Relaxed surfaces of ZnAl12 (P63/m)

Miller indices refer to the conventional cell with roughly a = 10.1 Å, c = 9.4 Å. A slab's termination, or an adsorbate's site, needn't be the most stable one. Unless it was free, the lattice is the bulk crystal's, which may come from another functional.

A (0001) slab (48 Al and 4 Zn atoms), relaxed in r2SCAN with the first 26 atoms held:
52
Lattice="10.1426 0 0 -5.0713 8.7837 0 0 0 20.9053" pbc="T T F"
Zn 0 0 5.696
Al 2.718 0.682 5.713
Al 5.457 1.351 5.697
Al 8.193 2.013 5.713
Al 0.774 2.693 5.717
Al 3.513 3.382 5.697
Al 6.244 4.05 5.697
Al -1.165 4.731 5.715
Al 1.557 5.41 5.715
Al 4.303 6.089 5.713
Al -3.126 6.767 5.717
Al -0.392 7.427 5.715
Al 2.352 8.107 5.717
Al 8.586 0.444 8.046
Al 1.163 1.126 8.046
Al 3.9 1.802 8.046
Al 6.632 2.476 8.046
Al -0.784 3.154 8.046
Al 1.946 3.834 8.046
Al 4.682 4.505 8.046
Al -2.724 5.181 8.046
Zn 0 5.856 8.046
Al 2.732 6.527 8.046
Al 5.465 7.213 8.046
Al -1.948 7.886 8.046
Al 0.778 8.552 8.046
Zn 0 0 10.348
Al 2.725 0.678 10.337
Al 5.458 1.357 10.328
Al 8.193 2.021 10.337
Al 0.778 2.699 10.342
Al 3.517 3.378 10.328
Al 6.238 4.049 10.328
Al -1.171 4.734 10.341
Al 1.556 5.403 10.341
Al 4.296 6.085 10.337
Al -3.123 6.76 10.342
Al -0.386 7.43 10.341
Al 2.345 8.108 10.342
Al 4.301 0.241 12.647
Al 7.01 0.908 12.646
Al 2.352 2.259 12.646
Zn 5.071 2.928 12.619
Al 7.783 3.604 12.647
Al 3.13 4.938 12.647
Al 5.851 5.617 12.646
Al -0.397 1.573 12.651
Al 0.381 4.279 12.668
Al -1.556 6.314 12.668
Al 1.175 6.974 12.668
Al 3.907 7.654 12.651
Al -3.511 8.341 12.651

A (0001) slab with F added as an adsorbate (48 Al, 1 F and 4 Zn atoms), relaxed in r2SCAN with the first 26 atoms held:
53
Lattice="10.1426 0 0 -5.0713 8.7837 0 0 0 20.9053" pbc="T T F"
Zn 0 0 5.696
Al 2.718 0.682 5.713
Al 5.457 1.351 5.697
Al 8.193 2.013 5.713
Al 0.774 2.693 5.717
Al 3.513 3.382 5.697
Al 6.244 4.05 5.697
Al -1.165 4.731 5.715
Al 1.557 5.41 5.715
Al 4.303 6.089 5.713
Al -3.126 6.767 5.717
Al -0.392 7.427 5.715
Al 2.352 8.107 5.717
Al 8.586 0.444 8.046
Al 1.163 1.126 8.046
Al 3.9 1.802 8.046
Al 6.632 2.476 8.046
Al -0.784 3.154 8.046
Al 1.946 3.834 8.046
Al 4.682 4.505 8.046
Al -2.724 5.181 8.046
Zn 0 5.856 8.046
Al 2.732 6.527 8.046
Al 5.465 7.213 8.046
Al -1.948 7.886 8.046
Al 0.778 8.552 8.046
Al 6.272 4.076 10.248
Zn 10.119 0.002 10.273
Al 2.718 0.679 10.35
Al 5.437 1.351 10.327
Al 8.189 2.012 10.301
Al 0.769 2.696 10.296
Al 3.519 3.359 10.329
Al -1.149 4.736 10.278
Al 1.563 5.396 10.3
Al 4.288 6.08 10.29
Al -3.129 6.766 10.27
Al -0.387 7.411 10.281
Al 2.326 8.103 10.301
Zn 5.272 3.085 12.504
Al -3.611 8.292 12.517
Al 7 0.924 12.623
Al -0.412 1.552 12.61
Al 7.85 3.644 12.601
Al 0.39 4.289 12.626
Al 3.144 4.909 12.617
Al 5.861 5.653 12.591
Al -1.562 6.337 12.602
Al 1.171 6.957 12.625
Al 3.867 7.636 12.583
Al 4.309 0.175 12.672
Al 2.272 2.264 12.682
F 3.506 1.416 13.838

A (0001) slab with F added as an adsorbate (48 Al, 1 F and 4 Zn atoms), relaxed in r2SCAN with the first 26 atoms held:
53
Lattice="10.1426 0 0 -5.0713 8.7837 0 0 0 20.9053" pbc="T T F"
Al 4.3 0.24 5.721
Al 7.011 0.907 5.721
Al -0.396 1.573 5.725
Al 2.351 2.259 5.721
Zn 5.071 2.928 5.74
Al 7.785 3.604 5.721
Al 0.382 4.28 5.712
Al 3.129 4.94 5.721
Al 5.852 5.619 5.721
Al -1.556 6.313 5.712
Al 1.174 6.975 5.712
Al 3.907 7.655 5.725
Al -3.511 8.34 5.725
Zn 0 0 8.04
Al 2.724 0.677 8.04
Al 5.462 1.353 8.034
Al 8.195 2.02 8.04
Al 0.776 2.697 8.04
Al 3.512 3.377 8.034
Al 6.239 4.054 8.034
Al -1.168 4.73 8.046
Al 1.559 5.407 8.046
Al 4.296 6.087 8.04
Al -3.123 6.763 8.04
Al -0.391 7.43 8.046
Al 2.348 8.107 8.04
Zn 0.014 5.881 10.246
Al 5.461 7.189 10.232
Al 8.588 0.476 10.314
Al 1.134 1.138 10.314
Al 3.883 1.812 10.304
Al 6.621 2.486 10.293
Al -0.784 3.159 10.346
Al 1.95 3.841 10.293
Al 4.677 4.497 10.289
Al -2.735 5.183 10.267
Al 2.723 6.542 10.287
Al -1.944 7.908 10.277
Al 0.779 8.579 10.295
Al -1.162 4.859 12.53
Zn 5.107 8.528 12.486
Al 2.66 0.71 12.619
Al 6.247 4.065 12.635
Al 1.537 5.461 12.62
Al 4.285 6.027 12.614
Al -3.107 6.755 12.605
Al -0.396 7.501 12.606
Al 2.365 8.14 12.621
Al 5.437 1.39 12.656
Al 8.13 2.055 12.688
Al 0.804 2.784 12.701
Al 3.502 3.374 12.661
F -0.53 2.09 13.842

A (0001) slab with F added as an adsorbate (48 Al, 1 F and 4 Zn atoms), relaxed in r2SCAN with the first 26 atoms held:
53
Lattice="10.1426 0 0 -5.0713 8.7837 0 0 0 20.9053" pbc="T T F"
Al 4.3 0.24 5.721
Al 7.011 0.907 5.721
Al -0.396 1.573 5.725
Al 2.351 2.259 5.721
Zn 5.071 2.928 5.74
Al 7.785 3.604 5.721
Al 0.382 4.28 5.712
Al 3.129 4.94 5.721
Al 5.852 5.619 5.721
Al -1.556 6.313 5.712
Al 1.174 6.975 5.712
Al 3.907 7.655 5.725
Al -3.511 8.34 5.725
Zn 0 0 8.04
Al 2.724 0.677 8.04
Al 5.462 1.353 8.034
Al 8.195 2.02 8.04
Al 0.776 2.697 8.04
Al 3.512 3.377 8.034
Al 6.239 4.054 8.034
Al -1.168 4.73 8.046
Al 1.559 5.407 8.046
Al 4.296 6.087 8.04
Al -3.123 6.763 8.04
Al -0.391 7.43 8.046
Al 2.348 8.107 8.04
Al 8.6 0.448 10.271
Al 1.171 1.122 10.277
Al 3.904 1.804 10.291
Al 6.636 2.474 10.292
Al -0.77 3.164 10.296
Al 1.947 3.851 10.308
Al 4.679 4.505 10.301
Al -2.725 5.176 10.291
Zn 0.011 5.852 10.251
Al 2.714 6.515 10.298
Al 5.46 7.22 10.276
Al -1.942 7.878 10.283
Al 0.784 8.548 10.298
Zn 0.019 0.019 12.633
Al 2.739 0.659 12.614
Al 5.464 1.356 12.633
Al 8.205 1.994 12.619
Al 0.799 2.709 12.633
Al 3.519 3.394 12.63
Al 6.267 4.048 12.632
Al -1.103 4.732 12.611
Al 4.29 6.078 12.614
Al -3.135 6.76 12.619
Al -0.344 7.388 12.601
Al 2.355 8.083 12.618
Al 1.578 5.401 13.379
F 1.615 5.398 15.052

A (0001) slab (48 Al and 4 Zn atoms), relaxed in r2SCAN with the first 26 atoms held:
52
Lattice="10.1426 0 0 -5.0713 8.7837 0 0 0 20.9053" pbc="T T F"
Al 4.3 0.24 5.721
Al 7.011 0.907 5.721
Al -0.396 1.573 5.725
Al 2.351 2.259 5.721
Zn 5.071 2.928 5.74
Al 7.785 3.604 5.721
Al 0.382 4.28 5.712
Al 3.129 4.94 5.721
Al 5.852 5.619 5.721
Al -1.556 6.313 5.712
Al 1.174 6.975 5.712
Al 3.907 7.655 5.725
Al -3.511 8.34 5.725
Zn 0 0 8.04
Al 2.724 0.677 8.04
Al 5.462 1.353 8.034
Al 8.195 2.02 8.04
Al 0.776 2.697 8.04
Al 3.512 3.377 8.034
Al 6.239 4.054 8.034
Al -1.168 4.73 8.046
Al 1.559 5.407 8.046
Al 4.296 6.087 8.04
Al -3.123 6.763 8.04
Al -0.391 7.43 8.046
Al 2.348 8.107 8.04
Al 8.597 0.444 10.28
Al 1.163 1.119 10.279
Al 3.902 1.803 10.291
Al 6.635 2.474 10.293
Al -0.782 3.156 10.286
Al 1.955 3.828 10.289
Al 4.688 4.506 10.292
Al -2.726 5.179 10.292
Zn 0.001 5.856 10.267
Al 2.734 6.526 10.283
Al 5.465 7.219 10.28
Al -1.941 7.885 10.287
Al 0.782 8.557 10.291
Al 2.719 0.683 12.618
Al 5.47 1.356 12.634
Al 8.204 2.001 12.62
Al 0.78 2.687 12.619
Al 3.527 3.374 12.632
Al 6.249 4.05 12.633
Al -1.151 4.734 12.615
Al 1.566 5.407 12.608
Al 4.323 6.094 12.617
Al -3.119 6.77 12.623
Al -0.379 7.421 12.615
Al 2.368 8.106 12.618
Zn 0.011 -0.001 12.655
